Relaxed surfaces of Sr2Nb2O7 (Fd-3m)

Miller indices refer to the conventional cell with roughly a = 10.6 Å. A slab's termination, or an adsorbate's site, needn't be the most stable one. Unless it was free, the lattice is the bulk crystal's, which may come from another functional.

A (331) slab (20 Nb, 70 O and 20 Sr atoms), relaxed in PBEsol with the first 44 atoms held:
110
Lattice="7.5024 0 0 3.7512 16.3511 0 0 0 27.4188" pbc="T T F"
O 1.876 6.669 11.503
Nb 3.751 6.024 11.655
Nb 7.502 6.024 11.655
Sr 5.627 14.2 11.655
Nb 9.378 14.2 11.655
O 5.627 5.379 11.807
O 1.876 2.798 12.416
O 3.282 13.016 12.417
O 7.972 13.016 12.417
O 5.627 2.151 12.568
O 4.221 7.638 12.72
O 7.033 7.638 12.72
Sr 3.751 0.861 12.872
Sr 7.502 0.861 12.872
Nb 5.627 9.036 12.872
Sr 9.378 9.036 12.872
O 4.221 10.435 13.025
O 7.033 10.435 13.025
O 5.627 15.921 13.177
O 3.282 5.056 13.328
O 7.972 5.056 13.328
O 9.378 15.275 13.329
O 5.627 12.693 13.938
Nb 1.876 3.873 14.09
Sr 5.627 3.873 14.09
Nb 3.751 12.048 14.09
Nb 7.502 12.048 14.09
O 9.378 11.403 14.241
O 3.282 2.689 14.851
O 7.972 2.689 14.851
O 5.627 8.822 14.85
O 1.876 8.176 15.002
O 3.282 13.662 15.154
O 7.972 13.662 15.154
Sr 3.751 6.885 15.307
Sr 7.502 6.885 15.307
Sr 5.627 15.06 15.307
Nb 9.378 15.06 15.307
O 4.221 0.108 15.459
O 7.033 0.108 15.459
O 5.627 5.594 15.611
O 1.876 4.948 15.763
O 4.221 11.08 15.762
O 7.033 11.08 15.762
O 1.876 6.42 7.563
O 3.307 12.522 7.629
O 7.947 12.522 7.629
Sr 5.627 13.667 7.818
O 7.968 15.16 7.959
O 10.788 15.16 7.959
Sr 3.631 5.078 8.111
Sr 7.623 5.078 8.111
Nb 9.378 13.536 8.052
O 5.627 4.054 8.203
O 1.876 3.386 8.516
O 4.212 9.142 8.562
O 7.042 9.142 8.562
Sr 1.876 8.156 9.096
O 5.627 0.725 9.241
O 5.627 15.883 9.194
Nb 5.627 8.362 9.401
Nb 7.576 16.334 9.382
Nb 11.18 16.334 9.382
O 5.627 12.696 9.842
O 4.247 6.853 9.959
O 7.006 6.853 9.959
Sr 3.762 11.178 10.03
Sr 7.492 11.178 10.03
O 9.378 13.221 9.958
O 0.455 1.635 10.181
O 3.296 1.635 10.181
Nb 1.876 3.099 10.32
Sr 5.627 3.077 10.372
O 3.319 4.383 10.612
O 7.934 4.383 10.612
O 9.378 9.993 10.662
O 5.627 9.495 10.921
O 7.896 15.373 10.964
O 10.86 15.373 10.964
O 5.627 2.424 16.312
Nb 3.773 1.691 16.538
Nb 7.481 1.691 16.538
Sr 9.378 10.05 16.476
Nb 5.627 10.101 16.576
O 1.876 1.09 16.717
O 9.378 14.686 17.256
O 4.116 8.767 17.376
O 7.137 8.767 17.376
O 3.35 3.349 17.645
O 7.904 3.349 17.645
Sr 5.627 4.512 17.608
O 5.627 14.309 17.554
Nb 1.876 4.516 17.772
O 3.602 6.12 17.762
O 7.652 6.12 17.762
Sr 3.756 12.906 18.031
Sr 7.497 12.906 18.031
O 5.627 11.055 18.117
O 9.378 11.627 18.098
O 4.271 0.843 18.159
O 6.982 0.843 18.159
Nb 3.758 7.612 18.729
Nb 7.496 7.612 18.729
Nb 9.378 15.731 18.836
Sr 5.627 16.075 18.915
O 1.876 8.03 19.162
O 1.876 5.117 19.445
O 5.627 7.467 19.434
O 7.92 14.992 19.654
O 10.836 14.992 19.654

A (111) slab (16 Nb, 56 O and 16 Sr atoms), relaxed in PBEsol with the first 32 atoms held:
88
Lattice="7.5024 0 0 0 12.9945 0 0 0 27.6514" pbc="T T F"
Nb 0 0 11.912
Nb 3.751 0 11.912
Nb 1.876 3.249 11.912
Sr 5.627 3.249 11.912
Nb 0 6.497 11.912
Nb 3.751 6.497 11.912
Sr 1.876 9.746 11.912
Nb 5.627 9.746 11.912
O 0.469 1.895 12.294
O 3.282 1.895 12.294
O 5.627 5.956 12.294
O 4.221 8.392 12.294
O 7.033 8.392 12.294
O 1.876 12.454 12.294
O 1.876 3.791 13.826
O 0.469 6.226 13.826
O 3.282 6.226 13.826
O 5.627 10.288 13.826
O 4.221 12.724 13.826
O 7.033 12.724 13.826
O 5.627 3.249 14.209
O 1.876 9.746 14.209
Sr 0 2.166 14.975
Sr 3.751 2.166 14.975
Nb 1.876 5.414 14.975
Sr 5.627 5.414 14.975
Sr 0 8.663 14.975
Sr 3.751 8.663 14.975
Sr 1.876 11.912 14.975
Nb 5.627 11.912 14.975
O 1.876 1.083 15.74
O 5.627 7.58 15.74
O 1.787 1.121 7.472
O 5.514 5.97 7.837
O 6.857 8.44 7.829
O 5.575 11.885 7.93
O 1.85 5.46 8.006
Sr 7.454 4.449 8.652
Sr 7.308 10.647 8.721
Sr 5.64 0.928 8.848
Sr 3.746 4.572 8.849
Nb 5.805 7.412 8.893
Sr 1.749 7.535 8.875
Sr 3.882 10.837 8.985
Nb 1.853 1.093 9.207
O 5.604 3.165 9.431
O 1.877 9.827 9.447
O 1.844 2.847 9.845
O 0.33 0.198 9.872
O 3.404 0.208 9.856
O 7.162 6.646 9.943
O 4.103 6.879 9.985
O 5.524 9.257 10.021
O 5.623 0.549 11.486
O 0.466 4.571 11.498
O 3.284 4.576 11.477
O 1.848 7.053 11.512
O 4.192 11.135 11.515
O 7.042 11.13 11.512
O 5.585 0.663 15.998
O 0.308 4.489 15.987
O 3.188 4.52 15.985
O 1.771 6.997 15.983
O 4.088 11.123 16
O 6.938 11.185 16.029
O 5.598 4.831 17.701
O 0.368 8.946 17.717
O 3.238 9.014 17.682
Nb 5.559 1.013 17.849
O 4.154 2.361 17.751
Nb 0 4.395 17.817
Nb 3.755 10.848 17.832
O 1.875 11.412 17.822
O 6.902 2.441 17.927
Sr 1.838 1.098 18.097
Sr 5.57 7.555 18.064
Nb 3.694 4.343 18.307
O 3.278 6.26 18.274
Nb 1.812 7.604 18.296
O 1.726 3.731 18.351
O 0.338 6.172 18.375
O 5.488 10.303 18.408
Nb 7.488 10.783 18.397
O 4.175 12.734 18.418
O 6.948 12.787 18.361
O 4.071 4.087 19.965
O 1.875 8.019 19.954
O 0.298 10.647 20.068

A (531) slab (24 Nb, 84 O and 24 Sr atoms), relaxed in PBEsol with the first 48 atoms held:
132
Lattice="12.9945 0 0 -2.1658 12.8128 0 0 0 26.0488" pbc="T T F"
O 7.851 1.877 11.175
O 2.708 3.478 11.175
O 6.497 7.688 11.287
O 10.287 11.898 11.399
Sr 0 3.295 11.511
Nb 6.497 3.295 11.511
Sr -1.083 9.701 11.511
Sr 5.414 9.701 11.511
O 0.542 7.504 11.623
O 4.332 11.715 11.735
O 10.287 3.112 11.847
O 5.143 4.713 11.847
O 10.017 0.32 12.071
O 11.641 5.537 12.296
O 2.978 8.74 12.296
Nb 3.249 4.942 12.408
Nb 9.746 4.942 12.408
Sr 2.166 11.348 12.408
Nb 8.663 11.348 12.408
O 3.52 1.145 12.52
O 7.851 4.347 12.519
O 9.475 9.564 12.745
O 1.354 5.171 12.968
O 9.205 6.772 12.969
O 0 10.982 13.08
O 5.955 2.38 13.192
Sr 1.083 0.183 13.304
Sr 7.58 0.183 13.304
Nb 0 6.589 13.304
Sr 6.497 6.589 13.304
O 7.039 10.799 13.417
O 0 2.196 13.529
O 3.79 6.407 13.64
O -1.354 8.007 13.641
O 3.52 3.615 13.864
O 5.143 8.832 14.09
O 9.475 12.034 14.089
Nb 4.332 1.83 14.201
Sr 10.829 1.83 14.201
Nb 3.249 8.237 14.201
Nb 9.746 8.237 14.201
O 10.017 4.439 14.313
O 1.354 7.642 14.313
O 5.143 0.046 14.538
O 7.851 8.466 14.761
O 2.708 10.067 14.762
O 8.663 1.464 14.874
O -0.542 5.674 14.985
O 1.876 9.916 7.62
O 10.036 4.974 7.652
O 8.074 9.844 7.775
Sr 10.494 9.848 7.857
O 0.186 1.069 7.989
Sr 11.584 3.01 8.04
Sr 5.291 3.082 8.14
O 4.371 5.003 8.078
Nb 3.784 10.083 8.156
O 5.543 10.743 8.445
O 3.074 11.797 8.436
O 7.784 6.439 8.645
O 3.15 2.246 8.78
O -0.722 11.434 8.844
O 9.404 11.804 8.8
Sr 2.233 4.772 8.921
Nb 7.602 11.151 8.939
Nb 8.773 4.941 8.957
Nb 1.123 11.122 9.006
O 1.354 7.225 9.079
O 9.4 2.931 9.204
O 9.143 0.193 9.328
O -0.081 4.332 9.272
Nb -0.015 0.217 9.543
O 3.737 8.836 9.524
Sr 5.544 6.305 9.648
O 10.838 8.542 9.603
O 6.99 4.073 9.72
Sr -0.986 6.45 9.755
Sr 6.686 0.172 9.894
O 11.629 1.501 10.077
O 1.505 12.57 10.163
O 1.232 9.86 10.335
Nb 3.209 1.691 10.528
O 5.208 2.158 10.494
O 9.677 5.604 10.477
Nb 9.717 1.676 10.607
Nb 2.113 7.903 10.59
Sr 8.691 8.002 10.644
O 1.33 1.076 10.676
O 7.728 10.461 10.662
O 3.08 6.267 10.885
Sr 1.09 3.639 15.037
Nb 6.554 9.966 15.106
O 2.623 1.428 15.237
Sr 0.078 9.933 15.181
Sr 7.678 3.553 15.301
O 10.338 9.695 15.39
O 6.417 5.619 15.515
O 5.139 11.257 15.485
O 9.984 7.019 15.681
O 5.133 2.644 15.834
O 7.823 10.978 16.035
O -1.342 12.154 15.966
O 3.455 7.568 16.116
Nb 3.192 11.546 16.14
Nb 10.783 5.18 16.25
Nb 9.848 11.446 16.166
O 11.741 3.366 16.42
O 1.285 11.751 16.486
O 11.204 0.507 16.616
Sr 4.328 5.064 16.616
O 2.089 4.797 16.731
Nb 2.335 0.502 16.838
Sr 7.723 6.845 16.777
O 6.148 8.85 16.816
Sr 8.581 0.274 16.851
O 9.128 4.811 16.909
Sr 0.916 6.705 16.895
O -0.041 8.754 17.168
O 5.974 0.027 17.301
Nb 4.388 8.565 17.419
O 7.353 2.257 17.527
O 3.436 10.183 17.54
Nb 12.022 1.895 17.604
Nb 5.541 2.108 17.629
O 11.587 6.056 17.626
O 0.868 1.4 17.742
Sr 10.877 8.479 17.674
O 9.971 10.778 17.814
O 3.646 1.198 17.892
O 5.093 3.602 18.466
O 4.46 7.458 18.768
O 11.174 2.044 19.096

A (531) slab (24 Nb, 84 O and 24 Sr atoms), relaxed in PBEsol with the first 48 atoms held:
132
Lattice="12.9945 0 0 -2.1658 12.8128 0 0 0 26.0488" pbc="T T F"
O 7.851 1.877 11.175
O 2.708 3.478 11.175
O 6.497 7.688 11.287
O 10.287 11.898 11.399
Sr 0 3.295 11.511
Nb 6.497 3.295 11.511
Sr -1.083 9.701 11.511
Sr 5.414 9.701 11.511
O 0.542 7.504 11.623
O 4.332 11.715 11.735
O 10.287 3.112 11.847
O 5.143 4.713 11.847
O 10.017 0.32 12.071
O 11.641 5.537 12.296
O 2.978 8.74 12.296
Nb 3.249 4.942 12.408
Nb 9.746 4.942 12.408
Sr 2.166 11.348 12.408
Nb 8.663 11.348 12.408
O 3.52 1.145 12.52
O 7.851 4.347 12.519
O 9.475 9.564 12.745
O 1.354 5.171 12.968
O 9.205 6.772 12.969
O 0 10.982 13.08
O 5.955 2.38 13.192
Sr 1.083 0.183 13.304
Sr 7.58 0.183 13.304
Nb 0 6.589 13.304
Sr 6.497 6.589 13.304
O 7.039 10.799 13.417
O 0 2.196 13.529
O 3.79 6.407 13.64
O -1.354 8.007 13.641
O 3.52 3.615 13.864
O 5.143 8.832 14.09
O 9.475 12.034 14.089
Nb 4.332 1.83 14.201
Sr 10.829 1.83 14.201
Nb 3.249 8.237 14.201
Nb 9.746 8.237 14.201
O 10.017 4.439 14.313
O 1.354 7.642 14.313
O 5.143 0.046 14.538
O 7.851 8.466 14.761
O 2.708 10.067 14.762
O 8.663 1.464 14.874
O -0.542 5.674 14.985
O 1.871 9.905 7.635
O 10.034 4.975 7.653
O 8.069 9.852 7.774
Sr 10.493 9.853 7.859
O 0.185 1.071 7.989
Sr 11.583 3.012 8.041
Sr 5.291 3.081 8.14
O 4.37 5.001 8.081
Nb 3.782 10.083 8.158
O 3.069 11.808 8.405
O 5.539 10.746 8.484
O 7.784 6.442 8.646
O 3.148 2.245 8.779
O -0.718 11.437 8.846
O 9.403 11.805 8.806
Sr 2.232 4.772 8.922
Nb 7.596 11.152 8.944
Nb 8.772 4.943 8.958
Nb 1.129 11.125 9.006
O 1.35 7.22 9.081
O 9.4 2.933 9.206
O 9.145 0.197 9.326
O -0.083 4.331 9.277
Nb -0.016 0.217 9.542
O 3.736 8.821 9.52
Sr 5.54 6.312 9.644
O 10.837 8.544 9.604
O 6.99 4.074 9.721
Sr -0.986 6.452 9.756
Sr 6.678 0.167 9.889
O 11.63 1.503 10.079
O 1.52 12.572 10.164
O 1.235 9.862 10.341
Nb 3.209 1.689 10.525
O 5.207 2.161 10.495
O 9.676 5.605 10.479
Nb 9.716 1.676 10.605
Nb 2.114 7.907 10.585
Sr 8.691 8.002 10.644
O 1.332 1.074 10.678
O 7.731 10.46 10.665
O 3.077 6.266 10.891
Sr 1.065 3.638 15.033
Nb 6.555 9.965 15.109
O 2.624 1.436 15.243
Sr 0.082 9.938 15.182
Sr 7.693 3.554 15.299
O 10.34 9.697 15.39
O 6.434 5.616 15.495
O 5.14 11.259 15.486
O 9.983 7.021 15.685
O 5.154 2.637 15.82
O 7.824 10.98 16.036
O -1.342 12.165 15.966
O 3.453 7.562 16.124
Nb 3.195 11.557 16.137
Nb 9.851 11.449 16.163
Nb 10.784 5.183 16.25
O 11.742 3.366 16.42
Sr 4.31 5.039 16.455
O 1.283 11.761 16.493
O 11.203 0.509 16.616
O 2.074 4.783 16.715
Nb 2.34 0.51 16.844
Sr 7.719 6.843 16.78
O 6.145 8.848 16.818
Sr 8.575 0.278 16.856
O 9.131 4.812 16.912
Sr 0.92 6.709 16.905
O -0.04 8.756 17.167
O 5.973 0.048 17.282
Nb 4.38 8.581 17.426
O 3.436 10.202 17.539
Nb 12.022 1.895 17.606
Nb 5.535 2.142 17.632
O 7.349 2.268 17.553
O 11.591 6.059 17.627
Sr 10.875 8.483 17.671
O 0.868 1.399 17.75
O 9.975 10.782 17.812
O 3.651 1.22 17.896
O 5.08 3.676 18.39
O 4.436 7.539 18.819
O 11.17 2.044 19.096

A (100) slab (8 Nb, 28 O and 8 Sr atoms), relaxed in PBEsol with the first 15 atoms held:
44
Lattice="7.5024 0 0 0 7.5024 0 0 0 26.01" pbc="T T F"
Nb 0 0 11.679
Nb 3.751 0 11.679
Sr 0 3.751 11.679
Sr 3.751 3.751 11.679
O 5.627 0 12.341
O 0.469 1.406 13.005
O 3.282 1.406 13.005
O 5.627 3.751 13.005
O 0.469 6.096 13.005
O 3.282 6.096 13.005
O 1.876 3.751 13.669
Nb 1.876 1.876 14.331
Sr 5.627 1.876 14.331
Nb 1.876 5.627 14.331
Sr 5.627 5.627 14.331
O 5.043 1.981 7.577
O 0.554 1.876 7.73
O 3.94 5.155 8.037
O 6.343 7.038 8.281
Sr 2.864 2.561 8.436
Nb 6.487 1.511 8.526
Nb 5.415 5.514 9.048
Sr 1.791 5.902 9.179
O 6.103 3.819 9.32
O 1.961 3.9 10.168
O 4.007 1.316 10.404
O 7.023 1.408 10.462
O 4.261 5.95 10.536
O 7.086 6.052 10.542
O 1.868 7.375 11.113
O 1.882 7.502 15.146
O 3.439 2.203 15.618
O 0.315 5.299 15.625
O 0.54 2.333 15.778
O 3.219 5.162 15.802
O 5.63 0.001 15.896
O 5.629 3.745 16.782
Sr 0.088 0.045 16.871
Sr 3.672 7.46 16.876
Nb 3.678 3.367 17.041
Nb 0.069 4.14 17.05
O 1.868 3.737 17.676
O 3.937 2.05 18.227
O 7.316 5.46 18.231

A (331) slab (20 Nb, 70 O and 20 Sr atoms), relaxed in PBEsol with the first 43 atoms held:
110
Lattice="7.5024 0 0 3.7512 16.3511 0 0 0 28.1796" pbc="T T F"
Nb 3.751 6.024 11.808
Nb 7.502 6.024 11.808
Sr 5.627 14.2 11.808
Nb 9.378 14.2 11.808
O 5.627 5.379 11.96
O 1.876 2.798 12.568
O 3.282 13.016 12.569
O 7.972 13.016 12.569
O 5.627 2.151 12.72
O 4.221 7.638 12.872
O 7.033 7.638 12.872
Sr 3.751 0.861 13.025
Sr 7.502 0.861 13.025
Nb 5.627 9.036 13.025
Sr 9.378 9.036 13.025
O 4.221 10.435 13.177
O 7.033 10.435 13.177
O 5.627 15.921 13.329
O 3.282 5.056 13.481
O 7.972 5.056 13.481
O 9.378 15.275 13.481
O 5.627 12.693 14.09
Nb 1.876 3.873 14.242
Sr 5.627 3.873 14.242
Nb 3.751 12.048 14.242
Nb 7.502 12.048 14.242
O 9.378 11.403 14.394
O 3.282 2.689 15.003
O 7.972 2.689 15.003
O 5.627 8.822 15.002
O 1.876 8.176 15.155
O 3.282 13.662 15.306
O 7.972 13.662 15.306
Sr 3.751 6.885 15.459
Sr 7.502 6.885 15.459
Sr 5.627 15.06 15.459
Nb 9.378 15.06 15.459
O 4.221 0.108 15.611
O 7.033 0.108 15.611
O 5.627 5.594 15.763
O 1.876 4.948 15.915
O 4.221 11.08 15.915
O 7.033 11.08 15.915
O 5.627 6.948 7.819
O 1.876 6.317 7.888
Sr 3.853 5.281 8.126
Sr 7.401 5.281 8.126
O 5.627 3.778 8.372
O 1.876 3.165 8.661
O 4.152 9.298 8.801
O 7.102 9.298 8.801
O 5.627 0.14 8.94
Nb 5.627 8.243 9.135
O 5.627 15.996 9.12
Sr 9.378 8.222 9.271
Nb 3.755 0.067 9.574
Nb 7.498 0.067 9.574
O 4.179 6.895 10.213
O 7.074 6.895 10.213
O 9.378 13.409 10.201
O 5.627 12.593 10.25
O 3.444 1.629 10.381
O 7.81 1.629 10.381
Nb 1.876 3.23 10.436
Sr 3.835 11.127 10.407
Sr 7.419 11.127 10.407
Sr 5.627 3.217 10.591
O 3.347 4.36 10.701
O 7.907 4.36 10.701
O 9.378 9.985 10.912
O 7.811 15.475 11.106
O 10.945 15.475 11.106
O 5.627 9.27 11.18
O 1.876 6.624 11.729
O 5.627 2.448 16.497
Nb 5.627 9.964 16.51
Sr 9.378 10.012 16.597
Nb 3.782 1.693 16.688
Nb 7.472 1.693 16.688
O 1.876 1.094 16.878
O 4.165 8.676 17.372
O 7.088 8.676 17.372
O 9.378 14.661 17.46
Nb 1.876 4.638 17.734
O 3.286 3.383 17.793
O 7.968 3.383 17.793
O 5.627 14.268 17.768
Sr 5.627 4.648 17.88
O 4.266 0.886 18.331
O 6.988 0.886 18.331
O 5.627 10.925 18.333
Sr 3.756 12.956 18.346
Sr 7.498 12.956 18.346
O 3.229 5.959 18.413
O 8.024 5.959 18.413
O 9.378 11.477 18.466
Nb 3.829 7.758 18.947
Nb 7.425 7.758 18.947
Nb 9.378 15.775 18.986
O 5.627 6.918 19.103
O 9.378 8.202 19.124
Sr 5.627 16.094 19.078
O 7.924 15.053 19.83
O 10.832 15.053 19.83
Nb 5.627 10.58 20.195
O 4.234 8.931 20.34
O 7.02 8.931 20.34
Sr 9.378 10.431 20.451
O 4.186 11.581 20.654
O 7.067 11.581 20.654

A (531) slab (24 Nb, 84 O and 24 Sr atoms), relaxed in PBEsol with the first 47 atoms held:
132
Lattice="12.9945 0 0 -2.1658 12.8128 0 0 0 26.16" pbc="T T F"
O 5.685 8.1 11.286
O 0.542 9.701 11.287
O 6.497 1.098 11.399
O 10.287 5.308 11.51
Sr 5.414 3.112 11.623
Sr 11.912 3.112 11.623
Nb 4.332 9.518 11.623
Sr 10.829 9.518 11.623
O 0.542 0.915 11.735
O 4.332 5.125 11.847
O 8.121 9.335 11.959
O 2.978 10.936 11.959
O 7.851 6.543 12.183
O 2.978 2.15 12.407
O 9.475 11.761 12.408
Sr 2.166 4.759 12.519
Nb 8.663 4.759 12.519
Nb 1.083 11.165 12.519
Nb 7.58 11.165 12.519
O 1.354 7.368 12.631
O 5.685 10.57 12.631
O 9.475 2.975 12.856
O 9.205 0.183 13.08
O -0.812 11.395 13.08
O 0 4.393 13.192
O 3.79 8.603 13.304
Nb 0 0 13.416
Sr 6.497 0 13.416
Sr -1.083 6.406 13.416
Sr 5.414 6.406 13.416
O 7.039 4.21 13.529
O 10.829 8.42 13.64
O 11.641 1.418 13.753
O 1.624 12.63 13.752
O 1.354 9.838 13.976
O 5.143 2.242 14.201
O 9.475 5.445 14.201
Nb 3.249 1.647 14.313
Nb 9.746 1.647 14.313
Nb 2.166 8.054 14.313
Sr 8.663 8.054 14.313
O 1.354 1.052 14.424
O 7.851 10.663 14.425
O 2.978 6.269 14.65
O 7.851 1.877 14.873
O 2.708 3.478 14.874
O 6.497 7.688 14.985
O 0.266 3.832 7.486
O 4.243 7.501 7.706
O 8.087 11.313 7.947
O 8.123 3.226 7.975
Sr 10.803 3.378 7.976
Sr 3.152 9.325 8.043
O 2.194 11.398 8.098
O 2.899 4.289 8.207
O 11.133 7.249 8.197
Sr 9.486 9.178 8.156
Nb 4.248 3.129 8.299
O 5.627 12.61 8.696
O 5.66 4.096 8.895
O 9.505 5.233 8.912
O 0.905 8.625 8.857
Nb 0.909 4.471 9.026
Sr 0.085 10.997 9.013
Nb 7.774 4.581 9.104
Nb 6.654 11.153 9.065
O 1.336 0.6 9.152
O 7.259 9.17 9.296
O 7.043 6.41 9.442
O 10.784 10.522 9.399
O 3.887 1.931 9.617
O 12.148 4.855 9.635
O 10.875 1.953 9.719
Sr 4.409 6.386 9.699
Sr 9.766 12.62 9.705
Nb 10.886 6.472 9.787
Sr 3.397 12.459 9.793
O 1.616 6.1 9.902
O 4.854 10.334 9.926
O 9.464 7.745 10.233
O 1.341 3.181 10.338
Nb 1.089 7.924 10.506
Sr 8.676 1.436 10.599
O 3.007 8.436 10.648
O 7.448 11.853 10.628
Nb 2.056 1.293 10.655
Nb 7.519 7.875 10.663
O 7.812 3.866 10.839
O -0.787 7.362 10.898
O 0.882 12.474 11.045
O 10.299 11.945 15.049
Nb 6.555 3.319 15.149
Sr 5.545 9.839 15.154
Sr -1.146 9.882 15.151
Sr 0.051 3.284 15.273
O 0.451 7.636 15.414
O 10.337 3.105 15.528
O 5.139 4.671 15.559
O 4.315 11.833 15.59
O 9.942 0.436 15.825
O 2.965 8.845 16.041
Sr 2.035 11.303 16.032
Nb 3.212 4.899 16.115
O 11.677 5.525 16.114
O 7.795 4.382 16.163
O 3.467 1.027 16.261
Nb 9.759 4.811 16.252
Nb 8.571 11.417 16.321
O 9.547 9.597 16.505
O 1.372 5.254 16.622
O 9.042 6.736 16.676
O -0.024 10.959 16.807
Sr 7.714 0.219 16.932
O 6.135 2.256 16.928
Sr 6.52 6.386 16.886
Nb 0.017 6.658 16.917
O 6.934 10.957 16.989
Sr 0.928 0.07 17.067
O -0.041 2.178 17.284
O 4.027 6.401 17.304
Nb 4.387 2.044 17.578
O 3.513 3.733 17.637
Nb 3.011 7.936 17.726
Nb 9.784 8.142 17.692
O 9.4 12.249 17.716
Sr 10.917 1.897 17.817
O 11.624 7.636 17.839
O 9.944 4.224 17.924
O 1.269 7.385 18.238
O 3.874 8.937 18.841
O 4.453 1.103 19.032
O 8.826 8.256 19.126

A (110) slab (12 Nb, 42 O and 12 Sr atoms), relaxed in PBEsol with the first 22 atoms held:
66
Lattice="7.5024 0 0 0 10.61 0 0 0 25.2474" pbc="T T F"
Sr 0 0 11.451
Sr 3.751 0 11.451
O 5.627 1.326 11.451
O 1.876 1.99 11.451
O 5.627 4.643 11.451
Nb 0 5.305 11.451
Nb 3.751 5.305 11.451
O 1.876 5.967 11.451
O 5.627 8.62 11.451
O 1.876 9.284 11.451
O 0.469 3.979 12.857
O 3.282 3.979 12.857
O 4.221 6.631 12.857
O 7.033 6.631 12.857
Nb 1.876 2.652 13.327
Sr 5.627 2.652 13.327
Sr 1.876 7.957 13.327
Nb 5.627 7.957 13.327
O 0.469 1.326 13.796
O 3.282 1.326 13.796
O 4.221 9.284 13.796
O 7.033 9.284 13.796
O 5.627 0.245 7.288
O 1.876 10.365 7.288
O 5.627 3.977 7.623
Sr 0 5.305 7.623
Sr 3.751 5.305 7.623
O 1.876 6.633 7.623
O 1.876 3.311 7.789
O 5.627 7.299 7.789
Nb 0 0 7.896
Nb 3.751 0 7.896
O 0.32 1.339 9.052
O 3.431 1.339 9.052
O 4.071 9.271 9.052
O 7.182 9.271 9.052
Nb 1.876 2.868 9.544
Nb 5.627 7.742 9.544
Sr 5.627 2.807 9.613
Sr 1.876 7.803 9.613
O 0.414 4 9.973
O 3.337 4 9.973
O 4.165 6.61 9.973
O 7.088 6.61 9.973
O 1.876 3.511 15.142
O 5.627 7.099 15.142
O 5.627 0.734 15.215
O 1.876 9.876 15.215
Nb 0 0 15.348
Nb 3.751 0 15.348
O 5.627 3.899 15.336
O 1.876 6.711 15.336
Sr 0 5.305 15.574
Sr 3.751 5.305 15.574
O 0.529 1.249 16.648
O 3.223 1.249 16.648
O 4.28 9.361 16.648
O 6.974 9.361 16.648
Nb 1.876 2.814 16.917
Nb 5.627 7.796 16.917
Sr 5.627 2.493 17.103
Sr 1.876 8.117 17.103
O 0.416 3.699 17.558
O 3.335 3.699 17.558
O 4.167 6.911 17.558
O 7.086 6.911 17.558

A (221) slab (24 Nb, 84 O and 24 Sr atoms), relaxed in PBEsol with the first 47 atoms held:
132
Lattice="7.5024 0 0 0 22.5072 0 0 0 26.8951" pbc="T T F"
O 5.627 5.627 11.458
O 5.627 16.255 11.679
O 1.876 15.629 11.9
O 4.221 7.971 12.121
O 7.033 7.971 12.121
Sr 1.876 9.378 12.121
Nb 5.627 9.378 12.121
O 4.221 10.785 12.122
O 7.033 10.785 12.122
Sr 1.876 20.632 12.121
Nb 5.627 20.632 12.121
O 1.876 3.127 12.342
O 5.627 2.501 12.563
O 5.627 13.129 12.785
Sr 0 1.25 13.005
Sr 3.751 1.25 13.005
O 0.469 5.47 13.005
O 3.282 5.47 13.005
Nb 0 12.504 13.005
Nb 3.751 12.504 13.005
O 4.221 19.538 13.006
O 7.033 19.538 13.006
O 1.876 11.879 13.226
O 1.876 0 13.448
O 5.627 21.881 13.669
Nb 1.876 4.376 13.89
Sr 5.627 4.376 13.89
O 0.469 14.223 13.889
O 3.282 14.223 13.889
Nb 1.876 15.63 13.89
Sr 5.627 15.63 13.89
O 0.469 17.037 13.89
O 3.282 17.037 13.89
O 5.627 9.379 14.11
O 1.876 8.753 14.332
O 1.876 19.381 14.553
O 0.469 3.282 14.774
O 3.282 3.282 14.774
Sr 0 7.502 14.774
Sr 3.751 7.502 14.774
O 4.221 11.722 14.773
O 7.033 11.722 14.773
Nb 0 18.756 14.774
Nb 3.751 18.756 14.774
O 5.627 18.131 14.995
O 5.627 6.252 15.216
O 1.876 5.626 15.437
O 4.174 8.863 7.679
O 7.08 8.863 7.679
Sr 1.876 8.07 8.479
Nb 5.627 8.349 8.606
O 5.627 12.408 9.013
O 1.876 12.945 8.964
O 5.627 0.504 9.095
O 1.876 22.069 9.321
O 4.258 6.893 9.459
O 6.996 6.893 9.459
Sr 0.093 11.411 9.462
Sr 3.658 11.411 9.462
O 0.389 15.406 9.606
O 3.362 15.406 9.606
Nb 3.812 22.433 9.729
Nb 7.441 22.433 9.729
O 1.876 9.79 9.819
O 0.443 1.739 10.065
O 3.308 1.739 10.065
O 5.627 9.449 10.147
Nb 1.876 14.428 10.099
Sr 5.627 14.396 10.199
O 5.627 20.625 10.227
O 0.454 4.418 10.308
O 3.298 4.418 10.308
Sr 5.627 3.237 10.362
Nb 1.876 3.214 10.487
O 1.876 18.832 10.735
O 1.876 6.804 10.949
Nb 3.789 6.344 11.147
Nb 7.465 6.344 11.147
Sr 0.174 17.263 11.182
Sr 3.577 17.263 11.182
O 0.439 13.177 11.325
O 3.313 13.177 11.325
O 3.899 21.941 11.455
O 7.354 21.941 11.455
Nb 5.627 10.775 15.527
Sr 1.876 10.768 15.556
O 4.147 20.582 15.656
O 7.107 20.582 15.656
Sr 1.876 21.775 15.729
O 4.22 0.868 15.761
O 7.034 0.868 15.761
O 1.876 15.623 15.829
Nb 5.627 21.73 15.894
O 5.627 14.942 16.143
Nb 0.065 2.499 16.423
Nb 3.686 2.499 16.423
O 4.143 9.438 16.479
O 7.11 9.438 16.479
O 0.419 18.118 16.48
O 3.333 18.118 16.48
O 5.627 3.052 16.628
Sr 0.137 14.007 16.678
Sr 3.614 14.007 16.678
O 1.876 1.913 16.858
O 5.627 11.728 17.225
Nb 1.876 5.467 17.313
O 1.876 12.341 17.253
Sr 5.627 5.528 17.48
O 0.473 4.145 17.57
O 3.278 4.145 17.57
Sr 5.627 16.878 17.552
Nb 1.876 16.886 17.675
O 5.627 21.785 17.674
O 0.516 6.786 17.792
O 3.235 6.786 17.792
O 1.876 21.35 17.998
Nb 3.825 8.706 18.137
Nb 7.428 8.706 18.137
O 0.397 15.888 18.156
O 3.354 15.888 18.156
O 5.627 7.856 18.328
O 1.876 9.073 18.287
Sr 0.085 19.903 18.342
Sr 3.666 19.903 18.342
O 1.876 18.324 18.844
O 5.627 18.884 18.8
Nb 5.627 11.651 19.151
O 4.252 9.965 19.394
O 7.002 9.965 19.394
Sr 1.876 11.698 19.373
O 4.2 12.614 19.623
O 7.054 12.614 19.623
